Relaxed surfaces of TlPd5As (P4/mmm)

Miller indices refer to the conventional cell with roughly a = 4.0 Å, c = 7.1 Å. A slab's termination, or an adsorbate's site, needn't be the most stable one. Unless it was free, the lattice is the bulk crystal's, which may come from another functional.

A (001) slab (4 As, 20 Pd and 4 Tl atoms), relaxed in r2SCAN with the first 10 atoms held:
28
Lattice="5.7003 0 0 0 5.7003 0 0 0 26.5446" pbc="T T F"
Pd 0 0 12.231
Tl 2.85 0 12.231
Tl 0 2.85 12.231
Pd 2.85 2.85 12.231
Pd 1.425 1.425 14.314
Pd 4.275 1.425 14.314
Pd 1.425 4.275 14.314
Pd 4.275 4.275 14.314
As 0 0 15.788
As 2.85 2.85 15.788
Pd 1.874 0.976 7.385
Pd 4.724 1.874 7.385
Pd 0.976 3.826 7.385
Pd 3.826 4.724 7.385
As 0 0 8.582
As 2.85 2.85 8.582
Pd 4.242 1.392 10.171
Pd 1.392 1.458 10.171
Pd 4.308 4.242 10.171
Pd 1.458 4.308 10.171
Pd 1.425 1.425 17.269
Pd 4.275 1.425 17.269
Pd 1.425 4.275 17.269
Pd 4.275 4.275 17.269
Pd 0 0 19.239
Pd 2.85 2.85 19.239
Tl 2.85 0 19.454
Tl 0 2.85 19.454

A (112) slab (5 As, 25 Pd and 5 Tl atoms), relaxed in r2SCAN:
35
Lattice="5.7003 0 0 0 9.1157 0 0 0 23.677" pbc="T T F"
Tl 2.85 5.581 7.226
As 2.85 1.011 7.345
Pd 1.433 3.103 7.33
Pd 4.267 3.103 7.33
Pd 0 5.58 7.509
Pd 1.457 8.062 7.642
Pd 4.243 8.062 7.642
Pd 1.432 1.245 9.394
Pd 4.268 1.245 9.394
As 0 8.348 9.584
Tl 0 3.757 9.658
Pd 2.85 3.79 9.672
Pd 1.43 6.278 9.822
Pd 4.27 6.278 9.822
Pd 1.424 8.59 11.629
Pd 4.276 8.59 11.629
Pd 0 1.987 11.838
Tl 2.85 1.987 11.838
As 2.85 6.544 11.838
Pd 1.424 4.499 12.048
Pd 4.276 4.499 12.048
Pd 1.43 6.811 13.855
Pd 4.27 6.811 13.855
Tl 0 0.216 14.019
Pd 2.85 0.183 14.005
As 0 4.741 14.093
Pd 1.432 2.728 14.283
Pd 4.268 2.728 14.283
Pd 1.457 5.027 16.035
Pd 4.243 5.027 16.035
Pd 0 7.509 16.168
Pd 1.433 0.87 16.347
Pd 4.267 0.87 16.347
As 2.85 2.962 16.332
Tl 2.85 7.508 16.451

A (100) slab (4 As, 20 Pd and 4 Tl atoms), relaxed in r2SCAN with the first 14 atoms held:
28
Lattice="4.0307 0 0 0 7.1136 0 0 0 28.5075" pbc="T T F"
Pd 0 0 11.231
Pd 2.015 2.083 11.231
As 0 3.557 11.231
Pd 2.015 5.031 11.231
Tl 2.015 0 13.246
Pd 0 2.083 13.246
Pd 0 5.031 13.246
Pd 0 0 15.261
Pd 2.015 2.083 15.261
As 0 3.557 15.261
Pd 2.015 5.031 15.261
Tl 2.015 0 17.277
Pd 0 2.083 17.277
Pd 0 5.031 17.277
As 0 3.557 7.18
Pd 0 0 7.318
Pd 2.015 2.123 7.27
Pd 2.015 4.99 7.27
Tl 2.015 0 9.198
Pd 0 2.094 9.229
Pd 0 5.02 9.229
Pd 0 0 19.23
Pd 2.015 2.086 19.278
As 0 3.557 19.348
Pd 2.015 5.027 19.278
Pd 0 1.938 21.198
Pd 0 5.176 21.198
Tl 2.015 0 21.428

A (101) slab (4 As, 20 Pd and 4 Tl atoms), relaxed in r2SCAN with the first 11 atoms held:
28
Lattice="4.0307 0 0 0 8.1762 0 0 0 27.7007" pbc="T T F"
Tl 2.015 3.208 11.734
As 0 7.297 11.734
Pd 2.015 0.403 12.46
Pd 0 5.02 12.76
Pd 0 2.215 13.487
Pd 0 7.586 14.214
Pd 2.015 4.027 14.514
Tl 2.015 1.221 15.24
As 0 5.309 15.24
Pd 2.015 6.592 15.967
Pd 0 3.033 16.267
Pd 0 3.488 7.413
Pd 2.015 8.043 7.75
Tl 2.015 5.272 8.096
As 0 1.144 8.166
Pd 2.015 2.437 8.954
Pd 0 6.949 9.268
Pd 0 4.231 10.048
Pd 0 1.386 10.663
Pd 2.015 6.017 11.017
Pd 0 0.208 16.941
Pd 0 5.589 17.665
Pd 2.015 2.046 18.021
As 0 3.292 18.83
Tl 2.015 7.427 18.788
Pd 2.015 4.592 19.355
Pd 0 0.961 19.628
Pd 0 6.298 20.281

A (111) slab (8 As, 40 Pd and 8 Tl atoms), relaxed in r2SCAN:
56
Lattice="8.1762 0 0 -3.9742 10.6855 0 0 0 24.9828" pbc="T T F"
As 2.997 1.114 7.339
Pd 0.798 1.82 8.075
Pd -0.255 4.504 8.147
Pd -2.159 9.82 8.067
Pd -1.179 7.067 8.155
Tl 5.132 4.954 8.369
Tl 3.218 10.297 8.356
Pd 6.2 2.311 8.596
Pd 4.265 7.642 8.635
Pd 4.45 0.114 8.986
Pd 3.406 2.798 9.02
Pd 2.425 5.513 9.132
Pd 1.512 8.115 9.113
As 1.148 3.523 9.822
As -0.76 8.768 9.783
Pd -0.159 1.472 10.632
Pd -3.12 9.463 10.631
Pd -1.172 4.133 10.694
Pd -2.155 6.796 10.699
Tl 5.197 1.935 11.148
Pd 2.254 9.964 11.143
Pd 4.216 4.61 11.181
Tl 3.23 7.282 11.217
Pd 2.418 2.427 11.69
Pd 1.394 5.087 11.749
Pd 0.41 7.734 11.723
Pd -0.554 10.426 11.656
As 1.128 0.41 12.449
As -0.9 5.756 12.534
Pd 7.01 1.08 13.234
Pd 5.986 3.739 13.293
Pd 4.984 6.427 13.327
Pd 4.02 9.118 13.26
Pd 4.188 1.557 13.802
Tl 3.207 4.232 13.835
Pd 2.176 6.888 13.84
Tl 1.2 9.57 13.766
Pd 1.399 2.033 14.288
Pd -1.592 10.056 14.284
Pd 0.387 4.694 14.351
Pd -0.626 7.389 14.352
As -0.92 2.644 15.161
As -2.987 8.084 15.2
Pd 5.979 0.653 15.851
Pd 2.918 8.737 15.87
Pd 4.998 3.369 15.963
Pd 3.954 6.053 15.997
Pd 0.165 9.21 16.347
Pd 2.204 3.855 16.387
Tl 3.272 1.213 16.614
Tl 1.212 6.555 16.627
Pd 0.483 1.663 16.836
Pd -2.567 9.785 16.828
Pd -0.57 4.346 16.908
Pd -1.587 7.032 16.915
As 5.407 5.053 17.643

A (113) slab (12 As, 60 Pd and 12 Tl atoms), relaxed in r2SCAN:
84
Lattice="5.7003 0 0 0 22.2453 0 0 0 25.337" pbc="T T F"
Tl 0 20.175 7.259
Pd 2.85 20.179 7.421
Pd 1.413 0.29 8.004
Pd 4.287 0.29 8.004
Pd 1.455 11.394 8.006
Pd 4.245 11.394 8.006
As 0 2.327 8.106
As 2.85 13.402 8.078
Pd 1.4 15.404 8.429
Pd 4.301 15.404 8.429
Pd 1.426 4.346 8.491
Pd 4.274 4.346 8.491
Tl 0 6.781 8.83
Tl 2.85 17.781 8.793
Pd 0 17.901 9.015
Pd 2.85 6.715 9.129
Pd 1.429 9.106 9.679
Pd 4.271 9.106 9.679
Pd 1.441 20.286 9.782
Pd 4.259 20.286 9.782
As 0 11.155 9.901
As 2.85 0.135 9.979
Pd 1.415 2.14 10.181
Pd 4.286 2.14 10.181
Pd 1.425 13.235 10.156
Pd 4.275 13.235 10.156
Tl 0 15.661 10.838
Pd 0 4.567 10.919
Tl 2.85 4.554 10.918
Pd 2.85 15.693 10.857
Pd 1.407 6.97 11.549
Pd 4.293 6.97 11.549
Pd 1.431 18.092 11.499
Pd 4.269 18.092 11.499
As 2.85 8.993 11.731
As 0 20.137 11.803
Pd 1.43 11.036 11.942
Pd 4.27 11.036 11.942
Pd 1.423 22.184 12.015
Pd 4.278 22.184 12.015
Tl 2.85 13.468 12.638
Tl 0 2.372 12.699
Pd 2.85 2.367 12.686
Pd 0 13.473 12.651
Pd 1.428 15.901 13.322
Pd 4.273 15.901 13.322
Pd 1.42 4.803 13.395
Pd 4.28 4.803 13.395
As 2.85 17.948 13.534
As 0 6.847 13.606
Pd 1.443 8.869 13.788
Pd 4.257 8.869 13.788
Pd 1.419 19.993 13.838
Pd 4.281 19.993 13.838
Tl 0 11.285 14.419
Pd 2.85 11.273 14.418
Pd 0 0.146 14.48
Tl 2.85 0.179 14.499
Pd 1.425 2.605 15.181
Pd 4.276 2.605 15.181
Pd 1.436 13.699 15.156
Pd 4.265 13.699 15.156
As 2.85 4.685 15.436
As 0 15.705 15.358
Pd 1.409 17.799 15.555
Pd 4.292 17.799 15.555
Pd 1.421 6.734 15.658
Pd 4.279 6.734 15.658
Pd 0 9.125 16.208
Pd 2.85 20.184 16.322
Tl 2.85 9.058 16.507
Tl 0 20.304 16.544
Pd 1.424 11.494 16.846
Pd 4.277 11.494 16.846
Pd 1.45 0.436 16.908
Pd 4.25 0.436 16.908
As 2.85 13.512 17.231
As 0 2.437 17.259
Pd 1.395 4.446 17.331
Pd 4.305 4.446 17.331
Pd 1.437 15.549 17.333
Pd 4.263 15.549 17.333
Pd 0 17.905 17.916
Tl 2.85 17.91 18.078
